Relaxed surfaces of Al2SiTe (C2/m)

Miller indices refer to the conventional cell with roughly a = 7.2 Å, b = 4.1 Å, c = 14.3 Å, beta = 90.6°. A slab's termination, or an adsorbate's site, needn't be the most stable one. Unless it was free, the lattice is the bulk crystal's, which may come from another functional.

A (001) slab (4 Al, 2 Si and 2 Te atoms), relaxed in r2SCAN:
8
Lattice="4.1315 0 0 -2.0657 3.6167 0 0 0 24.5886" pbc="T T F"
Te 0 2.471 7.13
Al 2.066 1.265 8.365
Si 2.066 0.793 10.746
Al 0 2.039 11.317
Al 2.066 1.578 13.272
Si 0 2.824 13.842
Al 0 2.352 16.223
Te 2.066 1.146 17.459
